Relaxed structures from a DFT study of CF3 adsorbed on W(110)

They can include metastable forms and reference structures, such as a clean host or a free molecule. Learned potentials proposed many of the starting structures, and made any amorphous part.

A slab (CF3W64), relaxed in rev-vdW-DF2 with the first 32 atoms held:
68
Lattice="10.9878 0 0 -3.6626 10.3594 0 0 0 22.5" pbc="T T F"
W 0 0 6
W 2.747 0 6
W 5.494 0 6
W 8.241 0 6
W -0.916 2.59 6
W 1.831 2.59 6
W 4.578 2.59 6
W 7.325 2.59 6
W -1.831 5.18 6
W 0.916 5.18 6
W 3.663 5.18 6
W 6.41 5.18 6
W -2.747 7.769 6
W 0 7.769 6
W 2.747 7.769 6
W 5.494 7.769 6
W 0.916 1.295 8.243
W 3.663 1.295 8.243
W 6.41 1.295 8.243
W 9.156 1.295 8.243
W 0 3.885 8.243
W 2.747 3.885 8.243
W 5.494 3.885 8.243
W 8.241 3.885 8.243
W -0.916 6.475 8.243
W 1.831 6.475 8.243
W 4.578 6.475 8.243
W 7.325 6.475 8.243
W -1.831 9.064 8.243
W 0.916 9.064 8.243
W 3.663 9.064 8.243
W 6.41 9.064 8.243
W 2.741 0.005 10.488
W 5.493 0.001 10.481
W 10.978 0.007 10.507
W -0.912 2.594 10.487
W 1.836 2.589 10.49
W 4.58 2.589 10.488
W 7.335 2.583 10.49
W -1.833 5.18 10.482
W 0.917 5.183 10.489
W 3.663 5.179 10.493
W 6.411 5.178 10.488
W -0.001 7.77 10.486
W 2.744 7.767 10.489
W 5.496 7.765 10.49
W 8.234 7.773 10.488
W 4.576 10.354 10.487
W 0.005 3.909 12.633
W -1.817 9.054 12.64
W 3.641 9.051 12.633
W 0.946 1.293 12.683
W 3.67 1.297 12.652
W 6.415 1.285 12.656
W 9.139 1.307 12.726
W 2.758 3.895 12.657
W 5.501 3.88 12.655
W 8.252 3.882 12.656
W -0.918 6.477 12.654
W 1.831 6.474 12.66
W 4.572 6.46 12.657
W 7.325 6.467 12.652
W 6.421 9.036 12.684
W 0.912 9.066 12.654
C 9.888 0.777 14.75
F 0.287 1.16 14.984
F 6.326 9.699 14.981
F 9.257 1.22 15.84

A slab (CF3W64), relaxed in rev-vdW-DF2 with the first 32 atoms held:
68
Lattice="10.9878 0 0 -3.6626 10.3594 0 0 0 22.5" pbc="T T F"
W 0 0 6
W 2.747 0 6
W 5.494 0 6
W 8.241 0 6
W -0.916 2.59 6
W 1.831 2.59 6
W 4.578 2.59 6
W 7.325 2.59 6
W -1.831 5.18 6
W 0.916 5.18 6
W 3.663 5.18 6
W 6.41 5.18 6
W -2.747 7.769 6
W 0 7.769 6
W 2.747 7.769 6
W 5.494 7.769 6
W 0.916 1.295 8.243
W 3.663 1.295 8.243
W 6.41 1.295 8.243
W 9.156 1.295 8.243
W 0 3.885 8.243
W 2.747 3.885 8.243
W 5.494 3.885 8.243
W 8.241 3.885 8.243
W -0.916 6.475 8.243
W 1.831 6.475 8.243
W 4.578 6.475 8.243
W 7.325 6.475 8.243
W -1.831 9.064 8.243
W 0.916 9.064 8.243
W 3.663 9.064 8.243
W 6.41 9.064 8.243
W -0.001 0.014 10.475
W 2.749 0.003 10.482
W 1.816 2.598 10.484
W 4.557 2.561 10.453
W 7.31 2.59 10.498
W 10.051 2.604 10.495
W 0.887 5.199 10.508
W 3.668 5.166 10.498
W 6.409 5.179 10.479
W 9.146 5.193 10.491
W -2.727 7.799 10.469
W 0.013 7.773 10.475
W 2.767 7.755 10.495
W 5.51 7.765 10.491
W 1.844 10.347 10.485
W 4.606 10.339 10.507
W 0.914 1.317 12.628
W 3.666 1.301 12.63
W 9.145 1.328 12.639
W -0.043 3.878 12.641
W 1.866 6.476 12.64
W 7.361 6.527 12.632
W 3.67 9.022 12.641
W -1.815 9.088 12.599
W 0.937 9.071 12.628
W 6.421 1.272 12.655
W 5.431 3.797 12.676
W 2.721 3.888 12.655
W 8.178 3.894 12.69
W 4.607 6.419 12.689
W -0.901 6.49 12.886
W 6.419 9.085 12.886
C 6.4 5.178 13.909
F -0.905 6.47 14.783
F 6.403 9.074 14.783
F 6.411 5.213 15.277

A slab (CF3W64), relaxed in rev-vdW-DF2 with the first 32 atoms held:
68
Lattice="10.9878 0 0 -3.6626 10.3594 0 0 0 22.5" pbc="T T F"
W 0 0 6
W 2.747 0 6
W 5.494 0 6
W 8.241 0 6
W -0.916 2.59 6
W 1.831 2.59 6
W 4.578 2.59 6
W 7.325 2.59 6
W -1.831 5.18 6
W 0.916 5.18 6
W 3.663 5.18 6
W 6.41 5.18 6
W -2.747 7.769 6
W 0 7.769 6
W 2.747 7.769 6
W 5.494 7.769 6
W 0.916 1.295 8.243
W 3.663 1.295 8.243
W 6.41 1.295 8.243
W 9.156 1.295 8.243
W 0 3.885 8.243
W 2.747 3.885 8.243
W 5.494 3.885 8.243
W 8.241 3.885 8.243
W -0.916 6.475 8.243
W 1.831 6.475 8.243
W 4.578 6.475 8.243
W 7.325 6.475 8.243
W -1.831 9.064 8.243
W 0.916 9.064 8.243
W 3.663 9.064 8.243
W 6.41 9.064 8.243
W 0.001 -0.001 10.493
W 5.493 0 10.482
W 8.242 0.003 10.489
W 1.834 2.585 10.49
W 4.571 2.593 10.488
W 7.324 2.591 10.486
W 10.07 2.587 10.489
W -1.832 5.181 10.481
W 0.913 5.174 10.486
W 3.653 5.187 10.507
W 6.404 5.185 10.488
W -2.745 7.769 10.488
W 0.01 7.763 10.49
W 2.751 7.773 10.487
W 5.499 7.769 10.489
W -0.914 10.357 10.488
W -0.021 3.871 12.633
W 5.508 3.874 12.64
W 3.668 9.088 12.632
W 0.91 1.28 12.657
W 3.663 1.286 12.652
W 6.408 1.297 12.654
W 9.157 1.295 12.66
W 2.759 3.856 12.683
W 8.238 3.886 12.654
W -0.909 6.464 12.656
W 1.813 6.486 12.726
W 4.609 6.472 12.685
W 7.333 6.477 12.652
W -1.824 9.059 12.655
W 0.927 9.061 12.656
W 6.421 9.075 12.657
C 2.563 5.957 14.75
F 2.665 4.522 14.988
F 3.953 6.341 14.979
F 1.936 6.406 15.84

A slab (CF3W64), relaxed in rev-vdW-DF2 with the first 32 atoms held:
68
Lattice="10.9878 0 0 -3.6626 10.3594 0 0 0 22.5" pbc="T T F"
W 0 0 6
W 2.747 0 6
W 5.494 0 6
W 8.241 0 6
W -0.916 2.59 6
W 1.831 2.59 6
W 4.578 2.59 6
W 7.325 2.59 6
W -1.831 5.18 6
W 0.916 5.18 6
W 3.663 5.18 6
W 6.41 5.18 6
W -2.747 7.769 6
W 0 7.769 6
W 2.747 7.769 6
W 5.494 7.769 6
W 0.916 1.295 8.243
W 3.663 1.295 8.243
W 6.41 1.295 8.243
W 9.156 1.295 8.243
W 0 3.885 8.243
W 2.747 3.885 8.243
W 5.494 3.885 8.243
W 8.241 3.885 8.243
W -0.916 6.475 8.243
W 1.831 6.475 8.243
W 4.578 6.475 8.243
W 7.325 6.475 8.243
W -1.831 9.064 8.243
W 0.916 9.064 8.243
W 3.663 9.064 8.243
W 6.41 9.064 8.243
W 2.72 0.021 10.508
W 5.482 0.013 10.485
W 1.816 2.596 10.491
W 4.559 2.605 10.495
W 7.312 2.587 10.475
W 10.052 2.562 10.469
W -1.821 5.167 10.491
W 0.916 5.181 10.478
W 3.658 5.194 10.498
W 6.438 5.161 10.508
W -2.726 7.756 10.495
W 0.015 7.77 10.498
W 2.768 7.8 10.453
W 5.51 7.763 10.485
W 7.326 10.346 10.475
W 4.577 10.357 10.482
W 3.655 1.338 12.641
W 6.388 1.29 12.628
W 9.141 1.273 12.599
W -0.038 3.834 12.631
W 5.458 3.885 12.64
W 7.368 6.482 12.641
W -1.82 9.032 12.64
W 6.411 9.044 12.628
W 3.659 9.06 12.63
W 2.718 3.942 12.689
W -0.853 6.468 12.689
W 4.604 6.473 12.655
W 1.894 6.564 12.676
W 0.904 9.089 12.655
W 0.907 1.277 12.886
W 8.224 3.87 12.887
C 0.918 5.187 13.908
F 0.924 1.294 14.783
F 8.232 3.892 14.783
F 0.896 5.157 15.275
